Relaxed surfaces of ZnAlCrS4 (Imma)

Miller indices refer to the conventional cell with roughly a = 7.1 Å, b = 7.1 Å, c = 10.0 Å. A slab's termination, or an adsorbate's site, needn't be the most stable one. Unless it was free, the lattice is the bulk crystal's, which may come from another functional.

A (110) slab with NH3 added as an adsorbate (Al8Cr8H3NS32Zn8), relaxed in r2SCAN with the first 29 atoms held:
60
Lattice="10.0033 0 0 0 10.0113 0 0 0 24.2832" pbc="T T F"
S 2.481 0.147 6.869
Zn 6.018 1.012 6.898
S 0.104 2.323 6.918
S 7.331 5.102 6.907
S 5.155 7.477 6.886
S 4.778 2.721 7.104
S 7.725 9.776 7.091
S 2.655 4.901 7.207
S 9.913 7.651 7.212
Al 0.251 0.009 7.314
Cr 2.408 2.515 7.267
Al 5.016 5.243 7.312
Cr 7.523 7.404 7.263
Zn 8.766 3.766 8.221
Zn 3.727 8.736 8.248
S 2.614 2.601 9.549
S 4.927 4.912 9.546
S 7.615 7.607 9.549
S 9.929 9.917 9.546
Al 7.524 0 9.641
Cr 5.023 2.503 9.641
Al 2.522 5.006 9.641
Cr 0.021 7.508 9.641
S 5.118 0.094 9.737
S 7.432 2.404 9.733
S 0.117 5.1 9.737
S 2.43 7.41 9.733
Zn 1.274 1.241 10.892
Zn 6.275 6.246 10.892
S 5.128 2.415 12.044
S 7.484 0.061 12.081
S 7.625 4.878 12.097
Al 9.993 4.94 12.087
S 0.138 7.369 12.103
Cr 2.561 7.532 12.113
S 2.675 9.91 12.08
Cr 7.543 2.472 12.174
S 9.952 2.572 12.244
S 2.448 5.082 12.182
S 4.949 7.627 12.161
Al 5.111 0.038 12.252
Zn 3.871 3.665 13.595
Zn 8.82 8.736 13.565
Al 2.512 0.187 14.343
Al 7.329 5.031 14.356
Zn 1.611 5.944 14.44
Cr 5.137 7.509 14.453
S 7.597 2.664 14.56
S 4.892 9.903 14.582
Cr 0.001 2.415 14.65
S 9.808 4.8 14.658
S 2.785 7.73 14.655
S 0.243 0.04 14.836
S 7.439 7.321 14.817
S 2.434 2.402 14.895
S 5.106 5.155 14.876
N 9.846 2.412 16.763
H 9.21 1.673 17.041
H 9.506 3.292 17.137
H 0.754 2.22 17.168

A (110) slab with NH3 added as an adsorbate (Al8Cr8H3NS32Zn8), relaxed in r2SCAN with the first 29 atoms held:
60
Lattice="10.0033 0 0 0 10.0113 0 0 0 24.2832" pbc="T T F"
S 2.481 0.147 6.869
Zn 6.018 1.012 6.898
S 0.104 2.323 6.918
S 7.331 5.102 6.907
S 5.155 7.477 6.886
S 4.778 2.721 7.104
S 7.725 9.776 7.091
S 2.655 4.901 7.207
S 9.913 7.651 7.212
Al 0.251 0.009 7.314
Cr 2.408 2.515 7.267
Al 5.016 5.243 7.312
Cr 7.523 7.404 7.263
Zn 8.766 3.766 8.221
Zn 3.727 8.736 8.248
S 2.614 2.601 9.549
S 4.927 4.912 9.546
S 7.615 7.607 9.549
S 9.929 9.917 9.546
Al 7.524 0 9.641
Cr 5.023 2.503 9.641
Al 2.522 5.006 9.641
Cr 0.021 7.508 9.641
S 5.118 0.094 9.737
S 7.432 2.404 9.733
S 0.117 5.1 9.737
S 2.43 7.41 9.733
Zn 1.274 1.241 10.892
Zn 6.275 6.246 10.892
S 5.121 2.414 12.038
S 7.477 0.076 12.073
Al 9.935 5.012 12.1
S 2.43 5.091 12.146
S 0.125 7.403 12.099
Cr 2.544 7.537 12.113
S 4.932 7.641 12.146
S 2.661 9.918 12.086
Al 5.104 0.037 12.248
Cr 7.525 2.497 12.162
S 9.924 2.61 12.161
S 7.582 4.912 12.241
Zn 3.854 3.674 13.532
Zn 8.807 8.765 13.576
Al 2.51 0.193 14.349
Cr 0.044 2.404 14.447
Cr 5.116 7.53 14.433
S 7.662 2.6 14.542
Zn 1.805 5.788 14.478
S 9.902 4.772 14.627
S 2.763 7.72 14.641
S 4.872 9.921 14.584
Al 7.351 4.991 14.653
S 0.234 0.099 14.841
S 2.406 2.425 14.848
S 5.027 5.173 14.838
S 7.417 7.374 14.809
N 7.48 4.872 16.699
H 6.892 4.112 17.028
H 8.428 4.71 17.025
H 7.148 5.739 17.112

A (110) slab with NH3 added as an adsorbate (Al8Cr8H3NS32Zn8), relaxed in r2SCAN with the first 29 atoms held:
60
Lattice="10.0033 0 0 0 10.0113 0 0 0 24.2832" pbc="T T F"
S 2.481 0.147 6.869
Zn 6.018 1.012 6.898
S 0.104 2.323 6.918
S 7.331 5.102 6.907
S 5.155 7.477 6.886
S 4.778 2.721 7.104
S 7.725 9.776 7.091
S 2.655 4.901 7.207
S 9.913 7.651 7.212
Al 0.251 0.009 7.314
Cr 2.408 2.515 7.267
Al 5.016 5.243 7.312
Cr 7.523 7.404 7.263
Zn 8.766 3.766 8.221
Zn 3.727 8.736 8.248
S 2.614 2.601 9.549
S 4.927 4.912 9.546
S 7.615 7.607 9.549
S 9.929 9.917 9.546
Al 7.524 0 9.641
Cr 5.023 2.503 9.641
Al 2.522 5.006 9.641
Cr 0.021 7.508 9.641
S 5.118 0.094 9.737
S 7.432 2.404 9.733
S 0.117 5.1 9.737
S 2.43 7.41 9.733
Zn 1.274 1.241 10.892
Zn 6.275 6.246 10.892
S 5.119 2.414 12.048
S 7.469 0.069 12.093
S 7.648 4.895 12.108
Al 0.057 5.033 12.116
S 2.456 5.084 12.081
S 0.122 7.413 12.088
Cr 2.527 7.495 12.117
S 2.652 9.899 12.098
Cr 7.528 2.487 12.161
S 9.93 2.611 12.179
S 4.931 7.621 12.17
Al 5.089 0.03 12.25
Zn 3.818 3.727 13.504
Zn 8.806 8.743 13.589
Al 2.494 0.143 14.361
Al 7.374 5.027 14.367
Cr 0.023 2.438 14.469
Cr 5.091 7.505 14.462
S 7.65 2.671 14.569
S 9.891 4.839 14.585
S 2.693 7.648 14.588
S 4.855 9.888 14.599
S 2.403 2.411 14.833
S 7.414 7.319 14.838
S 0.212 0.115 14.855
S 5.114 5.134 14.855
Zn 1.711 5.823 15.342
H 2.454 3.925 16.806
N 2.568 4.932 16.947
H 3.571 5.11 16.901
H 2.22 5.185 17.865

A (110) slab with NH3 added as an adsorbate (Al8Cr8H3NS32Zn8), relaxed in HSE06+D4 with the first 29 atoms held:
60
Lattice="10.0033 0 0 0 10.0113 0 0 0 24.2832" pbc="T T F"
S 2.481 0.147 6.869
Zn 6.018 1.012 6.898
S 0.104 2.323 6.918
S 7.331 5.102 6.907
S 5.155 7.477 6.886
S 4.778 2.721 7.104
S 7.725 9.776 7.091
S 2.655 4.901 7.207
S 9.913 7.651 7.212
Al 0.251 0.009 7.314
Cr 2.408 2.515 7.267
Al 5.016 5.243 7.312
Cr 7.523 7.404 7.263
Zn 8.766 3.766 8.221
Zn 3.727 8.736 8.248
S 2.614 2.601 9.549
S 4.927 4.912 9.546
S 7.615 7.607 9.549
S 9.929 9.917 9.546
Al 7.524 0 9.641
Cr 5.023 2.503 9.641
Al 2.522 5.006 9.641
Cr 0.021 7.508 9.641
S 5.118 0.094 9.737
S 7.432 2.404 9.733
S 0.117 5.1 9.737
S 2.43 7.41 9.733
Zn 1.274 1.241 10.892
Zn 6.275 6.246 10.892
S 5.132 2.403 12.019
S 2.67 9.885 12.048
S 7.466 0.076 12.059
Cr 7.531 2.487 12.129
S 9.92 2.626 12.134
S 7.664 4.88 12.06
Al 0.06 5.032 12.084
S 2.451 5.094 12.052
S 0.133 7.404 12.061
Cr 2.53 7.497 12.089
S 4.921 7.635 12.125
Al 5.092 0.028 12.202
Zn 3.824 3.728 13.433
Zn 8.81 8.745 13.528
Al 2.508 0.143 14.294
Al 7.382 5.022 14.303
Cr 0.029 2.442 14.414
Cr 5.098 7.509 14.407
S 7.659 2.679 14.523
S 9.891 4.837 14.517
S 2.706 7.661 14.531
S 4.86 9.89 14.538
S 2.403 2.404 14.745
S 0.232 0.121 14.777
S 5.128 5.143 14.766
S 7.417 7.306 14.764
Zn 1.721 5.822 15.261
H 2.501 3.894 16.672
H 3.627 5.069 16.734
N 2.626 4.898 16.821
H 2.321 5.14 17.755
